Relaxed structures from a DFT study of H at the asymmetric 104° grain boundary (2 -3 5)/(-1 0 -1) in MnP-type NiSi

They can include metastable forms and reference structures, such as a clean host or a free molecule. Learned potentials proposed many of the starting structures, and made any amorphous part.

A form of the boundary (H8Ni160Si160), relaxed in r2SCAN:
328
Lattice="8.2657 0 0.0096 -1.4951 15.2944 -0.0038 -1.4846 7.391 30.6813" pbc="T T T"
Si 2.78 13.963 0.044
Si 3.809 9.483 0.31
Ni 6.947 11.548 0.345
Ni 2.871 11.595 0.385
Si -0.266 15.29 0.496
Ni 0.706 13.199 0.626
Ni 4.883 13.263 0.667
Si 1.878 3.712 0.833
Si 0.904 8.211 0.805
Ni 0.949 5.828 0.905
Ni 5.037 5.779 0.87
Si 0.811 10.831 0.892
Ni 7.118 7.424 1.26
Ni 3.021 7.478 1.275
Si 7.328 2.397 1.37
Si 7.146 5.039 1.392
Si 6.221 9.547 1.381
Ni 1.781 15.259 1.703
Si -1.321 13.24 1.841
Ni 5.965 15.329 1.751
Ni 5.273 1.637 1.9
Ni 1.186 1.705 1.941
Si 4.298 3.735 1.875
Si 4.114 11.933 2.398
Si 3.898 14.581 2.372
Si 5.106 7.439 2.451
Ni 0.018 9.506 2.592
Ni 4.205 9.552 2.607
Si 2.168 6.17 2.943
Ni 2.055 11.161 2.923
Ni 6.229 11.21 2.937
Si 1.118 13.276 2.902
Si 3.223 1.685 3.102
Ni 6.345 3.703 3.082
Ni 2.255 3.791 3.089
Si 2.16 8.808 3.133
Ni 0.107 5.383 3.39
Ni 4.302 5.424 3.382
Si -0.75 7.518 3.57
Si 0.21 3.01 3.656
Si -1.029 15.656 3.711
Si 0.024 11.179 4.14
Ni 3.157 13.238 4.144
Ni -0.927 13.303 4.112
Si 5.667 1.667 4.153
Ni 5.158 14.879 4.35
Ni 1.069 14.953 4.429
Si 6.327 5.38 4.577
Ni 1.322 7.469 4.746
Ni 5.51 7.537 4.716
Si 5.451 9.914 4.686
Si 5.287 12.524 4.694
Si 3.471 4.078 5.083
Si 3.432 6.724 5.135
Ni -0.721 9.149 5.207
Si 2.441 11.179 5.228
Ni 3.619 1.748 5.287
Ni 7.71 1.67 5.331
Ni 3.419 9.075 5.281
Ni 5.584 3.345 5.68
Ni 1.396 3.353 5.687
Si 0.382 5.41 5.679
Si 3.142 14.943 5.684
Si 0.475 13.448 6.011
Si 0.098 16.376 6.024
Ni 0.38 11.185 6.412
Ni 4.5 11.18 6.409
Si 1.415 9.127 6.484
Ni 6.612 12.844 6.62
Si 5.682 15.051 6.602
Ni 2.472 5.386 6.724
Ni 6.601 5.431 6.814
Ni 2.562 12.865 6.792
Si 7.587 3.284 6.896
Si 6.801 7.778 6.88
Ni 4.669 7.067 7.034
Ni 0.699 7.094 7.145
Si 6.567 10.393 7.093
Si 4.725 1.9 7.209
Si 4.518 4.573 7.401
Si 4.084 9.264 7.778
H 3.169 2.087 7.947
Ni 3.782 15.043 7.912
Si 4.654 12.819 8.009
H -0.956 13.265 8.032
Si 1.752 3.755 8.164
Si -0.818 16.099 8.18
H 0.638 14.814 8.286
Si 2.946 6.832 8.368
Si 1.206 10.95 8.518
Si 1.796 13.873 8.635
Ni 6.15 14.303 8.733
Ni -0.828 11.775 8.846
Si 7.252 4.918 8.936
Ni 6.126 8.804 8.862
Ni 2.058 8.871 8.897
Ni 3.362 11.257 8.854
H 2.511 15.365 8.878
Ni -0.221 2.764 9.06
Ni 3.795 2.94 9.054
Si -0.045 7.921 9.059
Ni 1.061 5.788 9.194
Ni 5.164 5.791 9.17
Si 4.585 16.974 9.155
Ni 1.339 12.536 10.318
Ni 5.409 12.586 10.324
Ni 5.904 3.661 10.445
Ni 4.234 9.554 10.411
Ni 0.159 9.789 10.36
Ni -1.181 15.885 10.413
Ni 2.97 15.908 10.361
Ni 1.713 3.71 10.496
Si 6.3 10.523 10.498
Si -0.682 13.574 10.467
Ni 7.188 6.605 10.552
Ni 3.017 6.745 10.588
Si 0.902 16.823 10.562
Si 3.828 4.6 10.676
Si 5.151 7.529 10.686
Si 4.975 14.872 10.872
Si 3.422 11.735 11.089
Si 2.162 8.835 11.213
Si -1.866 17.995 11.322
Si 0.958 5.786 11.392
Si 2.397 14.092 11.715
Si 3.899 17.256 11.911
Si -0.167 8.1 12.011
Si 1.103 11.056 12.021
Si 6.785 4.979 12.068
Si 6.448 12.308 12.435
Si -0.319 15.389 12.483
Si 2.593 3.177 12.587
Si 5.195 9.284 12.565
Ni 0.321 13.203 12.624
Ni 4.41 13.271 12.617
Si 3.944 6.283 12.687
Ni -0.97 10.174 12.721
Ni 5.85 16.239 12.704
Ni 1.813 16.265 12.655
Ni 4.696 4.093 12.785
Ni 6.065 7.162 12.83
Ni 3.141 10.177 12.803
Ni 0.538 4.107 12.881
Ni 1.872 7.235 12.877
Ni -1.658 14.091 14.036
Ni 2.431 14.127 14.048
Ni 5.302 11.058 14.139
Ni -0.253 17.176 14.092
Ni 2.636 5.007 14.194
Ni 4.01 8.071 14.239
Si 4.548 15.013 14.244
Ni 3.827 17.204 14.159
Ni 6.712 5.01 14.285
Ni -0.178 8.088 14.293
Ni 1.115 11.079 14.253
Si 3.242 11.99 14.284
Si 5.945 18.088 14.3
Si 0.574 5.92 14.425
Si 1.951 8.954 14.489
Si 0.368 13.222 14.884
Si 1.757 16.27 14.911
Si 4.646 4.081 15.036
Si -0.941 10.196 15.009
Si 6.034 7.167 15.087
Si -0.712 15.515 15.597
Si 0.676 18.601 15.648
Si 6.263 12.485 15.675
Si 3.565 6.412 15.773
Si 4.954 9.459 15.8
Si 3.37 13.727 16.195
Si 4.748 16.761 16.259
Si -0.624 4.593 16.384
Si 0.773 7.668 16.44
Si 2.079 10.691 16.4
Ni 4.207 11.602 16.431
Ni 1.312 14.61 16.445
Ni 5.499 14.594 16.391
Ni -1.39 17.671 16.399
Ni 1.495 5.477 16.525
Ni 0.02 11.623 16.545
Ni 2.685 17.674 16.49
Ni 5.574 5.505 16.592
Ni 2.891 8.554 16.636
Ni 6.979 8.59 16.648
Ni 3.45 15.447 17.807
Ni 4.784 18.574 17.803
Ni 2.18 12.504 17.881
Ni -0.744 15.519 17.854
Ni 0.626 18.588 17.899
Ni -0.529 6.443 17.98
Ni 3.509 6.416 18.029
Ni 6.291 12.507 17.963
Si 1.378 16.398 17.997
Ni 0.912 9.41 18.067
Ni 5.001 9.478 18.06
Si 0.127 13.397 18.119
Si 2.728 19.504 18.097
Si 5.64 7.292 18.201
Si -1.126 10.373 18.249
Si -1.463 17.702 18.616
Si 4.219 11.626 18.663
Si 5.489 14.581 18.673
Si 1.423 5.425 18.773
Si 2.925 8.589 18.969
Si 4.364 16.895 19.293
Si 7.188 4.686 19.362
Si 3.159 13.846 19.471
Si 1.9 10.946 19.595
Si 0.347 7.809 19.812
Si 0.171 15.152 19.998
Si 1.493 18.081 20.008
Si 4.419 5.858 20.122
Ni 2.305 15.936 20.096
Ni -1.867 16.077 20.132
Si 6.003 9.107 20.217
Si -0.978 12.158 20.186
Ni -0.582 19.02 20.239
Ni 3.608 18.971 20.188
Ni 2.351 6.773 20.323
Ni 6.503 6.796 20.271
Ni 5.163 12.892 20.324
Ni 1.087 13.127 20.273
Ni -0.088 10.095 20.36
Ni 3.982 10.145 20.366
Si 0.737 5.707 21.529
Ni 0.158 16.89 21.514
Ni 4.261 16.893 21.49
Si 5.366 14.76 21.625
Ni 1.526 19.741 21.63
Ni 5.543 19.917 21.625
Si -1.931 17.764 21.748
H 2.811 7.316 21.806
Ni 6.15 10.907 21.838
Ni 1.96 11.424 21.83
Ni 3.263 13.81 21.787
Ni -0.804 13.877 21.822
Ni -0.828 8.379 21.951
Si 3.526 8.808 22.049
Si 4.115 11.731 22.166
Si 2.376 15.849 22.316
H 4.684 7.867 22.398
Si 6.139 6.582 22.505
Si 3.57 18.926 22.52
H 6.277 9.416 22.652
Si 0.668 9.863 22.675
H 2.153 20.594 22.737
Ni 1.54 7.639 22.772
Si 1.238 13.417 22.906
Si 0.804 18.109 23.283
Ni 4.622 15.588 23.539
Si 0.597 20.781 23.475
Si -1.246 12.288 23.591
Ni 0.653 15.614 23.65
Si -1.479 14.903 23.804
Si -2.266 19.397 23.788
Ni 2.759 9.816 23.892
Ni -1.279 17.25 23.87
Ni 2.85 17.295 23.96
Si -0.36 7.63 24.082
Ni -1.29 9.837 24.064
Si 3.906 13.554 24.2
Ni 0.822 11.502 24.275
Ni 4.941 11.496 24.272
Si 5.224 6.305 24.66
Si 4.846 9.233 24.673
Si 2.179 7.738 25
Si 4.94 17.271 25.005
Ni -0.262 19.336 25.004
Ni 3.926 19.328 24.997
Ni 1.902 13.606 25.403
Ni 1.703 20.934 25.397
Ni -2.388 21.011 25.353
Si 2.881 11.502 25.456
Ni 6.043 13.532 25.477
Si 1.889 15.957 25.549
Si 1.85 18.603 25.601
Ni 3.999 15.213 25.938
Si 0.035 10.158 25.99
Si -0.129 12.767 25.998
Ni -0.188 15.144 25.968
Si -1.005 17.301 26.107
Ni 4.253 7.728 26.255
Ni 0.164 7.802 26.334
Ni 2.165 9.443 26.54
Si 5.297 11.502 26.545
Si -0.345 21.014 26.531
Ni 6.248 9.379 26.572
Si 6.35 7.025 26.973
Si 5.112 19.671 27.028
Si 6.072 15.163 27.114
Ni 1.02 17.257 27.302
Ni 5.215 17.299 27.294
Si 3.162 13.874 27.551
Ni 3.067 18.89 27.595
Ni -1.023 18.978 27.602
Si 2.098 20.996 27.582
Ni -0.908 11.471 27.747
Si 3.154 16.511 27.741
Si 4.204 9.405 27.782
Ni 3.267 11.52 27.761
Ni 1.117 13.129 28.077
Ni 5.304 13.175 28.092
Si 0.216 15.242 28.233
Si 1.424 8.1 28.312
Si 1.208 10.748 28.286
Ni 4.136 20.976 28.743
Si -1.623 9.441 28.833
Si 1.024 18.946 28.809
Ni 0.049 21.044 28.784
Ni -0.644 7.352 28.933
Ni 3.541 7.422 28.981
Si -0.899 13.134 29.303
Si -1.824 17.642 29.292
Si -2.007 20.285 29.314
Ni 2.3 15.203 29.409
Ni -1.797 15.258 29.424
Si 4.511 11.85 29.792
Ni 0.285 16.902 29.814
Ni 4.373 16.853 29.779
Si 4.418 14.47 29.879
Si 3.444 18.969 29.851
Ni 0.439 9.418 30.017
Ni 4.615 9.482 30.058
Si 5.588 7.392 30.188
Ni -1.625 11.133 30.339
Ni 2.451 11.086 30.299
Si 1.513 13.198 30.374
Si 2.542 8.718 30.64

A form of the boundary (H8Ni160Si160), relaxed in r2SCAN:
328
Lattice="8.2657 0 0.0098 -1.4951 15.2944 -0.0024 -1.4766 7.3518 30.6607" pbc="T T T"
Si 2.781 13.962 0.045
Si 3.81 9.483 0.311
Ni 6.949 11.547 0.35
Ni 2.872 11.594 0.39
Si -0.265 15.288 0.494
Ni 0.708 13.197 0.63
Ni 4.882 13.262 0.672
Si 1.877 3.714 0.828
Si 0.902 8.213 0.808
Ni 0.947 5.828 0.903
Ni 5.036 5.778 0.866
Si 0.814 10.832 0.901
Ni 7.116 7.424 1.258
Ni 3.02 7.479 1.274
Si 7.328 2.396 1.365
Si 7.145 5.039 1.389
Si 6.221 9.548 1.385
Ni 1.78 15.258 1.702
Ni 5.964 15.33 1.749
Ni 5.272 1.637 1.897
Ni 1.188 1.707 1.932
Si 4.297 3.735 1.872
Si -1.321 13.241 1.855
Si 5.103 7.438 2.448
Si 4.113 11.935 2.406
Si 3.897 14.582 2.373
Ni 0.018 9.508 2.598
Ni 4.204 9.553 2.608
Si 2.167 6.17 2.941
Ni 2.058 11.162 2.941
Ni 6.229 11.212 2.941
Si 1.121 13.274 2.907
Si 3.223 1.684 3.099
Ni 6.344 3.702 3.078
Ni 2.255 3.792 3.084
Si 2.159 8.808 3.132
Ni 0.105 5.383 3.388
Ni 4.3 5.422 3.382
Si 0.21 3.012 3.645
Si -0.756 7.516 3.566
Si -1.025 15.65 3.699
Si 0.028 11.181 4.147
Ni -0.924 13.3 4.116
Si 5.665 1.66 4.151
Ni 3.155 13.245 4.156
Ni 5.159 14.877 4.346
Ni 1.069 14.953 4.425
Si 6.323 5.374 4.579
Ni 1.317 7.467 4.74
Ni 5.506 7.537 4.711
Si 5.442 9.916 4.685
Si 5.282 12.524 4.695
Si 3.477 4.068 5.079
Si 3.428 6.725 5.136
Ni -0.726 9.15 5.201
Ni 3.618 1.738 5.282
Ni 7.716 1.668 5.311
Ni 3.41 9.085 5.276
Si 2.441 11.218 5.271
Ni 1.399 3.342 5.68
Ni 5.583 3.328 5.684
Si 0.383 5.395 5.677
Si 3.141 14.932 5.724
Si 0.484 13.449 6.017
Si 0.094 16.366 6.022
Ni 0.377 11.183 6.419
Ni 4.497 11.182 6.42
Si 1.409 9.116 6.471
Ni 6.609 12.835 6.604
Si 5.718 15.066 6.591
Ni 2.479 5.367 6.721
Ni 6.603 5.409 6.814
Si 7.59 3.26 6.892
Si 6.813 7.759 6.867
Ni 2.546 12.903 6.899
Ni 4.68 7.061 7.026
Ni 0.713 7.078 7.139
Si 6.561 10.374 7.085
Si 4.7 1.855 7.208
Si 4.521 4.544 7.405
Si 4.086 9.258 7.774
H 3.136 2.088 7.936
Ni 3.866 15.075 7.926
Si 4.653 12.829 8.016
H -0.958 13.267 7.984
Si 1.755 3.73 8.151
Si -0.73 16.046 8.207
Si 2.966 6.802 8.361
H 0.737 14.893 8.353
Si 1.236 10.889 8.484
Ni 6.187 14.286 8.723
Ni -0.817 11.746 8.82
Si 7.271 4.893 8.929
Ni 2.066 8.826 8.898
Ni 6.125 8.771 8.85
Ni 3.371 11.252 8.86
Si 2.027 14.195 8.863
Ni 3.802 2.904 9.043
Ni -0.207 2.735 9.052
Si -0.043 7.892 9.05
Si 4.58 16.966 9.147
Ni 1.075 5.77 9.186
Ni 5.184 5.788 9.153
H 0.34 12.941 9.177
Ni 0.161 9.762 10.347
Ni 1.349 12.53 10.281
Ni 5.427 12.566 10.317
Ni 2.961 15.843 10.288
Ni 5.911 3.649 10.429
Ni 4.232 9.525 10.401
Ni -1.181 15.872 10.421
Ni 1.724 3.683 10.484
Ni 7.197 6.579 10.545
Si 6.299 10.491 10.487
Si 0.923 16.788 10.542
Ni 3.024 6.729 10.58
Si -0.755 13.587 10.557
Si 3.836 4.583 10.655
Si 5.159 7.506 10.684
Si 4.965 14.86 10.841
Si 3.433 11.715 11.081
Si 2.162 8.813 11.21
Si -1.864 17.981 11.314
Si 0.968 5.762 11.382
Si 2.404 14.091 11.695
Si 3.894 17.223 11.873
Si -0.161 8.073 12.005
Si 1.098 11.039 12.002
Si 6.792 4.957 12.061
Si 6.445 12.27 12.45
Si -0.302 15.392 12.492
Si 2.6 3.159 12.571
Si 5.193 9.262 12.555
Ni 0.33 13.19 12.603
Ni 4.409 13.26 12.592
Ni 1.831 16.256 12.643
Si 3.948 6.26 12.677
Ni -0.968 10.146 12.711
Ni 5.852 16.222 12.689
Ni 4.702 4.071 12.768
Ni 6.07 7.141 12.823
Ni 3.14 10.165 12.791
Ni 0.546 4.088 12.873
Ni 1.876 7.211 12.872
Ni -1.652 14.075 14.023
Ni 2.438 14.11 14.033
Ni 5.302 11.032 14.135
Ni -0.243 17.167 14.086
Ni 3.833 17.185 14.136
Ni 2.64 4.987 14.182
Ni 4.012 8.051 14.231
Ni 1.12 11.066 14.237
Si 4.555 14.998 14.23
Ni 6.716 4.99 14.277
Ni -0.174 8.066 14.287
Si 3.248 11.974 14.276
Si 5.949 18.069 14.286
Si 0.579 5.899 14.421
Si 1.953 8.938 14.478
Si 0.373 13.21 14.87
Si 1.766 16.255 14.901
Si 4.647 4.059 15.019
Si -0.934 10.176 15
Si 6.036 7.145 15.079
Si -0.742 15.501 15.589
Si 0.647 18.588 15.649
Si 6.228 12.471 15.668
Si 3.528 6.391 15.767
Si 4.921 9.436 15.798
Si 3.341 13.709 16.19
Si 4.715 16.747 16.248
Si -0.655 4.577 16.382
Si 0.739 7.649 16.438
Si 2.046 10.673 16.393
Ni 4.174 11.58 16.432
Ni 1.282 14.595 16.437
Ni 5.468 14.58 16.381
Ni -1.422 17.656 16.391
Ni 1.461 5.461 16.532
Ni -0.008 11.614 16.533
Ni 2.654 17.66 16.486
Ni 5.537 5.479 16.582
Ni 2.856 8.536 16.635
Ni 6.946 8.571 16.645
Ni 3.418 15.435 17.796
Ni -0.776 15.505 17.845
Ni 4.748 18.559 17.796
Ni 2.154 12.481 17.877
Ni 0.592 18.575 17.9
Ni -0.558 6.424 17.979
Ni 3.463 6.391 18.025
Ni 6.262 12.5 17.957
Si 1.346 16.387 17.991
Ni 0.885 9.386 18.076
Ni 4.964 9.456 18.065
Si 0.101 13.385 18.113
Si 2.694 19.487 18.098
Si 5.596 7.254 18.177
Si -1.151 10.376 18.218
Si -1.498 17.689 18.607
Si 4.196 11.607 18.666
Si 5.455 14.573 18.663
Si 1.4 5.423 18.795
Si 2.89 8.555 18.973
Si 4.326 16.884 19.286
Si 7.157 4.665 19.355
Si 3.132 13.833 19.458
Si 1.861 10.931 19.587
Si 0.329 7.786 19.828
Si 0.135 15.141 19.984
Si 1.458 18.064 20.013
Si 4.371 5.859 20.126
Si 6.049 9.059 20.111
Ni 2.269 15.917 20.088
Ni -1.903 16.067 20.123
Ni 6.475 6.774 20.247
Si -1.005 12.155 20.182
Ni -0.617 18.998 20.239
Ni 3.57 18.963 20.184
Ni 5.133 12.885 20.322
Ni 1.062 13.121 20.267
Ni 2.333 6.803 20.38
Ni -0.133 10.081 20.352
Ni 3.945 10.116 20.387
Si 0.714 5.68 21.522
H 4.954 9.705 21.491
Ni 0.11 16.858 21.515
Ni 4.219 16.876 21.482
Si 5.337 14.754 21.618
Ni 1.492 19.743 21.625
Ni 5.501 19.912 21.616
Si -1.977 17.753 21.74
Si 3.267 8.452 21.805
Ni 6.111 10.901 21.849
Ni 1.923 11.394 21.808
Ni 3.228 13.82 21.77
Ni -0.831 13.875 21.818
Ni -0.893 8.36 21.945
Si 4.058 11.757 22.184
H 4.557 7.753 22.316
Si 2.328 15.844 22.307
Si 6.024 6.6 22.461
Si 3.539 18.916 22.517
Ni 1.428 7.571 22.742
H 6.252 9.379 22.685
Si 0.641 9.817 22.652
H 2.158 20.558 22.732
Si 1.208 13.389 22.895
Si 0.773 18.103 23.263
Ni 4.581 15.569 23.529
Si 0.594 20.791 23.46
Si -1.267 12.272 23.583
Ni 0.614 15.586 23.642
Ni 2.748 9.743 23.77
Si -1.52 14.888 23.801
Si -2.296 19.387 23.776
Ni -1.309 17.237 23.854
Ni 2.815 17.279 23.947
Si -0.424 7.58 24.077
Ni -1.315 9.811 24.064
Ni 0.797 11.465 24.248
Ni 4.917 11.463 24.249
Si 3.885 13.53 24.197
Si 5.2 6.28 24.647
Si 4.809 9.197 24.652
Si 2.153 7.715 24.944
Si 4.911 17.251 24.991
Ni -0.289 19.319 24.985
Ni 3.895 19.304 24.988
Si 2.853 11.428 25.397
Ni 1.884 13.561 25.393
Ni 1.676 20.909 25.386
Ni -2.423 20.978 25.358
Ni 6.02 13.497 25.467
Si 1.866 15.921 25.532
Si 1.817 18.578 25.589
Ni 3.977 15.179 25.928
Si 0.012 10.122 25.973
Si -0.148 12.73 25.984
Ni -0.212 15.109 25.957
Si -1.029 17.273 26.089
Ni 4.225 7.693 26.243
Ni 0.135 7.769 26.322
Ni 2.139 9.401 26.512
Si 5.266 11.465 26.521
Si -0.371 20.986 26.517
Ni 6.218 9.346 26.552
Si 6.319 6.996 26.969
Si 5.084 19.635 27.023
Si 6.05 15.131 27.102
Ni 0.994 17.224 27.286
Ni 5.189 17.263 27.28
Si 3.135 13.838 27.536
Ni -1.05 18.944 27.59
Ni 3.039 18.854 27.584
Si 2.071 20.962 27.569
Ni -0.935 11.434 27.727
Ni 3.236 11.484 27.728
Si 3.127 16.476 27.727
Si 4.173 9.372 27.761
Ni 1.09 13.093 28.06
Ni 5.276 13.138 28.07
Si 0.191 15.209 28.22
Si 1.397 8.064 28.295
Si 1.181 10.711 28.262
Ni 4.106 20.939 28.736
Si 6.615 9.405 28.813
Si 0.997 18.912 28.797
Ni 0.022 21.009 28.772
Ni -0.671 7.317 28.919
Ni 3.514 7.388 28.966
Si -0.927 13.098 29.283
Si -1.851 17.607 29.279
Si -2.034 20.25 29.303
Ni -1.823 15.222 29.411
Ni 2.274 15.167 29.394
Si 4.48 11.814 29.768
Ni 4.347 16.818 29.766
Ni 0.258 16.868 29.802
Si 3.417 18.932 29.84
Si 4.392 14.433 29.861
Ni 0.412 9.384 29.996
Ni 4.586 9.449 30.038
Si 5.559 7.358 30.174
Ni -1.655 11.099 30.318
Ni 2.422 11.052 30.279
Si 1.484 13.164 30.357
Si 2.513 8.684 30.623

The guest in the perfect crystal (HNi72Si72), relaxed in r2SCAN:
145
Lattice="12.5625 0 0 3.4663 12.0748 0 0.1865 -5.8063 11.2966" pbc="T T T"
Si 12.659 1.268 0.352
Si 2.763 3.284 0.359
Si 5.429 5.293 0.364
Si 8.1 7.308 0.362
Si 10.777 9.321 0.362
Si 13.454 11.33 0.357
Si 5.451 -0.282 0.989
Si 8.115 1.732 0.974
Si 10.791 3.748 0.977
Si 13.462 5.752 0.992
Si 3.571 7.768 0.99
Si 6.244 9.78 0.99
Ni 7.737 -0.536 1.139
Ni 10.405 1.477 1.099
Ni 13.076 3.485 1.139
Ni 3.185 5.5 1.144
Ni 5.856 7.514 1.144
Ni 8.529 9.526 1.143
Ni 1.42 -0.495 1.201
Ni 4.096 1.519 1.199
Ni 6.762 3.531 1.2
Ni 9.429 5.541 1.201
Ni 12.108 7.554 1.203
Ni 14.782 9.571 1.204
Ni 9.054 3.266 2.549
Ni 3.725 -0.77 2.564
Ni 9.973 -0.727 2.623
Ni 6.402 1.245 2.565
Ni 12.644 1.285 2.621
Ni 2.755 3.298 2.622
Ni 5.418 5.311 2.625
Ni 11.731 5.26 2.565
Ni 8.093 7.326 2.624
Ni 14.408 7.278 2.565
Ni 4.516 9.294 2.566
Ni 10.766 9.332 2.624
Si 12.257 -0.98 2.784
Si 2.373 1.031 2.771
Si 5.04 3.042 2.778
Si 7.7 5.063 2.779
Si 10.378 7.064 2.776
Si 13.05 9.075 2.773
Si 10.373 1.52 3.319
Si 7.722 -0.528 3.4
Si 13.072 3.504 3.399
Si 3.174 5.515 3.408
Si 5.845 7.53 3.407
Si 8.519 9.54 3.407
Si 2.559 -2.004 4.124
Si 5.24 0.006 4.122
Si 7.904 2.028 4.123
Si 10.563 4.031 4.122
Si 13.242 6.036 4.122
Si 3.353 8.057 4.125
Si 10.586 -1.588 4.745
Si 13.302 0.459 4.743
Si 3.375 2.482 4.754
Si 6.038 4.493 4.755
Si 8.709 6.505 4.754
Si 11.379 8.51 4.754
Ni 0.308 -1.794 4.913
Ni 3.004 0.214 4.908
Ni 5.659 2.223 4.911
Ni 8.323 4.239 4.91
Ni 10.995 6.242 4.908
Ni 13.661 8.242 4.907
Ni 6.563 -1.76 4.965
Ni 9.236 0.247 4.954
Ni 11.91 2.262 4.953
Ni 14.575 4.276 4.965
Ni 4.683 6.293 4.967
Ni 7.354 8.305 4.966
H 10.833 0.911 5.163
Ni 8.866 -2.034 6.328
Ni 1.641 1.987 6.329
Ni 4.315 4.004 6.331
Ni 6.983 6.018 6.332
Ni 9.653 8.025 6.328
Ni 2.551 -1.989 6.386
Ni 5.225 0.022 6.387
Ni 11.531 -0.014 6.355
Ni 7.899 2.027 6.39
Ni 10.566 4.036 6.389
Ni 13.232 6.053 6.387
Ni 15.904 8.07 6.387
Si 4.835 -2.246 6.541
Si 7.507 -0.238 6.544
Si 12.852 3.788 6.545
Si 2.956 5.803 6.54
Si 5.628 7.818 6.542
Si 10.142 1.825 6.677
Si 12.872 -1.793 7.176
Si 2.978 0.225 7.172
Si 5.646 2.239 7.174
Si 8.31 4.257 7.174
Si 10.983 6.26 7.17
Si 13.659 8.27 7.17
Si 7.697 -3.274 7.884
Si 10.364 -1.267 7.898
Si 13.054 0.759 7.903
Si 3.154 2.766 7.89
Si 5.822 4.78 7.893
Si 8.493 6.792 7.892
Si 3.167 -2.811 8.518
Si 5.833 -0.799 8.519
Si 11.199 3.24 8.549
Si 13.853 5.241 8.518
Si 3.962 7.251 8.518
Si 8.49 1.199 8.551
Ni 5.451 -3.066 8.671
Ni 11.702 -3.023 8.728
Ni 8.117 -1.062 8.676
Ni 1.813 -1.009 8.732
Ni 4.481 1.002 8.733
Ni 10.797 0.955 8.691
Ni 7.151 3.014 8.734
Ni 13.475 2.974 8.678
Ni 3.575 4.984 8.673
Ni 9.824 5.027 8.733
Ni 6.247 6.997 8.674
Ni 12.492 7.037 8.727
Ni 1.441 -3.297 10.094
Ni 7.683 -3.255 10.147
Ni 4.109 -1.285 10.096
Ni 6.771 0.724 10.103
Ni 9.453 2.739 10.102
Ni 12.13 4.757 10.102
Ni 14.798 6.764 10.09
Ni 10.359 -1.238 10.154
Ni 13.032 0.77 10.161
Ni 3.14 2.781 10.155
Ni 5.813 4.795 10.156
Ni 8.484 6.807 10.155
Si 9.969 -3.506 10.288
Si 12.647 -1.498 10.306
Si 2.755 0.515 10.312
Si 5.423 2.529 10.311
Si 8.097 4.54 10.309
Si 10.767 6.553 10.306
Si 2.772 -5.064 10.937
Si 5.44 -3.05 10.935
Si 8.108 -1.041 10.938
Si 13.459 2.986 10.943
Si 3.566 4.998 10.936
Si 10.782 0.974 10.951
